Relaxed structures from a DFT study of a free-standing (101) film of 6 cation layers cut from rutile (P42/mnm) TiO2; 2×1 cell, with 7 H2O taken up on each face per 50 Å² cell

They can include metastable forms, forms that only their symmetry keeps from distorting, and reference structures, such as a clean host or a free molecule. Many lattices were held, and may come from another functional. Learned potentials proposed many of the starting structures, and made any amorphous part.

A film (28 H, 62 O and 24 Ti atoms), relaxed in r2SCAN+rVV10:
114
Lattice="9.1678 0 0 0 5.4515 0 0 0 34.9" pbc="T T F"
H 6.129 0.979 6.979
O 4.379 1.55 7.177
O 7.018 0.75 7.322
H 3.675 0.913 7.328
H 7.891 4.226 7.278
H 7.473 1.608 7.404
O 8.134 3.434 7.78
H 4.553 1.946 8.048
H 0.691 2.921 8.743
H 7.955 3.683 8.709
H 6.263 0.164 8.766
H 1.229 0.944 9.361
H 5.651 3.688 9.396
O 1.082 2.517 9.536
O 5.569 2.68 9.526
O 1.256 5.401 9.534
H 6.477 2.34 9.623
O 5.817 5.22 9.557
H 0.325 5.156 9.682
H 4.372 0.431 10.003
H 2.506 3.188 9.977
O 3.66 0.957 10.471
O 8.04 1.136 10.504
O 3.21 3.687 10.49
O 8.001 3.86 10.491
Ti 9.1 2.469 11.129
Ti 6.947 5.217 11.137
Ti 4.542 2.453 11.407
Ti 2.317 5.187 11.38
O 5.911 1.346 12.036
O 1.403 1.357 11.978
O 0.949 4.082 12.038
O 5.466 4.065 11.987
O 3.661 2.605 13.014
O 8.261 2.568 12.957
O 3.199 5.332 12.998
O 7.767 5.291 12.971
Ti 6.91 1.386 13.71
Ti 9.131 4.11 13.682
Ti 4.676 4.17 13.735
Ti 2.186 1.434 13.753
O 0.877 0.234 14.477
O 5.484 0.239 14.504
O 1.369 2.962 14.506
O 5.982 2.963 14.482
O 3.169 1.449 15.457
O 7.763 1.449 15.451
O 3.684 4.175 15.455
O 8.262 4.171 15.456
Ti 0.004 0.224 16.227
Ti 4.526 0.272 16.224
Ti 2.315 3.019 16.233
Ti 6.885 2.984 16.205
O 0.888 1.826 16.972
O 5.47 1.829 16.967
O 1.385 4.555 16.967
O 5.965 4.552 16.97
O 3.676 0.323 17.945
O 8.257 0.324 17.935
O 3.182 3.048 17.942
O 7.76 3.046 17.942
Ti 0.002 1.886 18.647
Ti 4.617 1.887 18.68
Ti 6.83 4.612 18.675
Ti 2.301 4.601 18.754
O 1.38 0.698 19.457
O 5.969 0.703 19.457
O 0.882 3.423 19.454
O 5.465 3.426 19.457
O 3.658 1.921 20.407
O 8.259 1.914 20.43
O 3.17 4.645 20.429
O 7.77 4.647 20.41
Ti 6.929 0.732 21.185
Ti 2.275 0.791 21.181
Ti 4.562 3.398 21.215
Ti 9.139 3.45 21.172
O 1.361 2.299 21.947
O 5.948 2.268 21.92
O 0.896 5.022 21.945
O 5.476 4.998 21.913
O 3.227 0.807 22.869
O 7.756 0.776 22.93
O 3.661 3.529 22.921
O 8.187 3.523 22.87
Ti 4.57 5.156 23.531
Ti 6.917 2.394 23.643
Ti 0.125 5.123 23.658
Ti 2.2 2.419 23.756
O 1.122 0.993 24.417
O 5.487 1.179 24.43
O 1.119 3.721 24.41
O 5.889 3.907 24.432
H 4.776 1.696 24.919
H 6.543 4.42 24.957
H 8.765 2.586 25.234
H 2.575 5.197 25.213
O 7.862 2.234 25.321
O 3.361 2.374 25.352
O 3.503 4.939 25.364
O 8.096 5.137 25.434
H 3.476 3.942 25.528
H 7.954 0.679 25.569
H 2.963 1.973 26.142
H 1.049 1.264 26.195
H 8.585 4.76 26.23
H 7.044 2.718 26.84
O 1.256 1.536 27.112
H 0.616 3.352 27.437
H 1.012 0.768 27.648
O 0.113 4.177 27.575
O 6.826 3.035 27.742
H 6.004 3.523 27.652
H 8.417 3.858 27.921

A film (28 H, 62 O and 24 Ti atoms), relaxed in r2SCAN+rVV10:
114
Lattice="9.1678 0 0 0 5.4515 0 0 0 35.2" pbc="T T F"
H 7.404 5.082 7.015
H 5.253 3.771 7.232
O 6.901 4.421 7.495
H 3.533 1.441 7.565
O 4.399 3.438 7.584
H 3.895 4.258 7.745
O 3.307 0.648 8.072
H 6.659 4.836 8.352
H 5.14 2.83 8.945
H 3.507 0.894 9
H 1.599 0.198 9.051
H 5.787 1.472 9.599
H 1.072 3.656 9.642
O 5.641 2.464 9.73
O 1.075 2.664 9.823
O 1.212 5.235 9.839
O 5.887 5.361 9.848
H 4.982 5.017 9.941
H 2.01 2.444 9.988
H 7.247 3.21 10.172
H 8.974 0.447 10.267
O 8.257 0.97 10.746
O 3.464 1.148 10.766
O 7.862 3.698 10.759
O 3.454 3.872 10.77
Ti 2.38 5.18 11.426
Ti 4.46 2.471 11.522
Ti 6.827 5.211 11.536
Ti 0.004 2.437 11.648
O 5.991 1.372 12.244
O 1.351 1.343 12.311
O 0.92 4.07 12.264
O 5.553 4.079 12.308
O 3.682 2.576 13.234
O 3.214 5.301 13.235
O 8.271 2.602 13.268
O 7.797 5.33 13.256
Ti 2.293 1.368 14.01
Ti 6.835 1.41 14.002
Ti 0.031 4.202 13.959
Ti 4.595 4.152 13.991
O 5.484 0.233 14.748
O 0.916 0.229 14.771
O 1.406 2.956 14.753
O 5.975 2.952 14.766
O 7.774 1.447 15.718
O 3.194 1.45 15.725
O 3.693 4.176 15.723
O 8.278 4.174 15.723
Ti 9.15 0.237 16.526
Ti 4.569 0.255 16.505
Ti 2.271 3.011 16.451
Ti 6.92 2.995 16.471
O 0.896 1.827 17.239
O 5.485 1.824 17.237
O 1.392 4.552 17.239
O 5.98 4.554 17.233
O 3.688 0.321 18.207
O 8.267 0.324 18.208
O 3.192 3.047 18.206
O 7.773 3.046 18.212
Ti 0.017 1.893 18.94
Ti 4.603 1.906 18.921
Ti 2.315 4.585 18.996
Ti 6.831 4.603 18.973
O 1.391 0.697 19.722
O 5.978 0.701 19.727
O 0.892 3.423 19.724
O 5.474 3.426 19.723
O 3.667 1.919 20.675
O 8.268 1.915 20.698
O 3.179 4.643 20.693
O 7.778 4.647 20.677
Ti 6.918 0.74 21.445
Ti 2.29 0.781 21.435
Ti 4.557 3.397 21.485
Ti 9.153 3.45 21.455
O 1.37 2.297 22.213
O 5.955 2.268 22.187
O 0.904 5.022 22.212
O 5.483 4.996 22.179
O 3.235 0.805 23.135
O 8.195 3.524 23.136
O 7.763 0.777 23.199
O 3.668 3.528 23.186
Ti 4.579 5.159 23.797
Ti 6.926 2.387 23.913
Ti 0.128 5.127 23.925
Ti 2.203 2.417 24.02
O 1.129 0.992 24.686
O 5.495 1.18 24.699
O 1.125 3.72 24.674
O 5.897 3.906 24.697
H 4.781 1.699 25.185
H 6.551 4.418 25.223
H 8.775 2.59 25.501
H 2.581 5.194 25.472
O 7.872 2.236 25.588
O 3.37 2.374 25.614
O 3.509 4.937 25.624
O 8.105 5.137 25.703
H 7.964 0.677 25.84
H 3.483 3.94 25.789
H 2.973 1.973 26.405
H 1.058 1.263 26.463
H 8.594 4.758 26.498
H 7.044 2.725 27.1
O 1.264 1.537 27.38
H 0.619 3.347 27.704
O 0.117 4.174 27.839
H 1.022 0.769 27.917
H 6.003 3.538 27.904
O 6.822 3.044 28
H 8.419 3.857 28.185

A film (28 H, 62 O and 24 Ti atoms), relaxed in r2SCAN+rVV10:
114
Lattice="9.1678 0 0 0 5.4515 0 0 0 35.4" pbc="T T F"
H 7.413 5.084 6.999
H 5.262 3.775 7.218
H 3.539 1.444 7.544
O 6.914 4.421 7.48
O 4.408 3.443 7.571
H 3.904 4.264 7.73
O 3.313 0.651 8.051
H 6.669 4.837 8.337
H 5.147 2.832 8.926
H 1.604 0.199 9.029
H 3.512 0.897 8.979
H 5.794 1.473 9.579
H 1.078 3.657 9.622
O 5.647 2.465 9.711
O 1.081 2.665 9.804
O 1.217 5.235 9.817
O 5.892 5.362 9.828
H 4.987 5.018 9.92
H 2.016 2.445 9.969
H 8.98 0.448 10.244
H 7.252 3.211 10.151
O 8.262 0.972 10.722
O 3.469 1.15 10.744
O 7.868 3.699 10.737
O 3.461 3.874 10.748
Ti 2.386 5.18 11.404
Ti 4.466 2.472 11.501
Ti 6.834 5.21 11.515
Ti 0.009 2.436 11.627
O 5.996 1.373 12.223
O 0.925 4.071 12.243
O 1.356 1.343 12.289
O 5.559 4.079 12.287
O 3.687 2.577 13.212
O 8.276 2.603 13.247
O 3.22 5.303 13.213
O 7.803 5.331 13.234
Ti 0.036 4.203 13.937
Ti 2.299 1.369 13.989
Ti 6.839 1.411 13.98
Ti 4.6 4.152 13.97
O 0.922 0.23 14.749
O 5.489 0.234 14.726
O 1.41 2.957 14.732
O 5.98 2.953 14.745
O 7.779 1.449 15.697
O 3.198 1.452 15.703
O 3.697 4.177 15.701
O 8.283 4.175 15.701
Ti 2.274 3.015 16.429
Ti 6.926 2.999 16.449
Ti 9.154 0.241 16.503
Ti 4.573 0.259 16.483
O 0.9 1.829 17.217
O 5.489 1.825 17.214
O 1.397 4.553 17.216
O 5.984 4.555 17.211
O 3.692 0.322 18.185
O 8.271 0.325 18.187
O 3.196 3.049 18.185
O 7.776 3.047 18.19
Ti 0.02 1.895 18.918
Ti 4.605 1.911 18.898
Ti 2.318 4.59 18.974
Ti 6.834 4.606 18.951
O 1.395 0.699 19.699
O 5.982 0.702 19.705
O 0.895 3.425 19.701
O 5.478 3.428 19.701
O 3.672 1.921 20.652
O 8.271 1.917 20.675
O 3.183 4.645 20.67
O 7.781 4.65 20.657
Ti 6.922 0.739 21.421
Ti 2.295 0.781 21.414
Ti 9.161 3.449 21.433
Ti 4.559 3.398 21.465
O 1.374 2.3 22.188
O 5.958 2.271 22.168
O 0.907 5.025 22.189
O 5.485 4.999 22.155
O 3.237 0.807 23.113
O 8.202 3.523 23.115
O 7.765 0.778 23.178
O 3.668 3.531 23.16
Ti 4.585 5.164 23.775
Ti 6.927 2.39 23.887
Ti 0.128 5.131 23.901
Ti 2.208 2.422 23.998
O 1.124 1.002 24.658
O 5.499 1.179 24.679
O 1.133 3.729 24.654
O 5.894 3.903 24.665
H 4.782 1.702 25.157
H 6.509 4.391 25.251
H 2.578 5.159 25.434
H 8.774 2.583 25.482
O 7.868 2.238 25.574
O 3.375 2.368 25.585
O 3.513 4.939 25.599
O 8.115 5.136 25.691
H 7.968 0.675 25.824
H 3.515 3.947 25.781
H 1.081 1.252 26.423
H 2.989 1.952 26.372
H 8.615 4.768 26.475
H 7.089 2.767 27.066
O 1.28 1.498 27.351
H 0.688 3.335 27.672
O 0.185 4.157 27.83
H 1.054 0.705 27.858
O 6.845 3.187 27.921
H 8.499 3.827 28.184
H 6.338 2.529 28.401
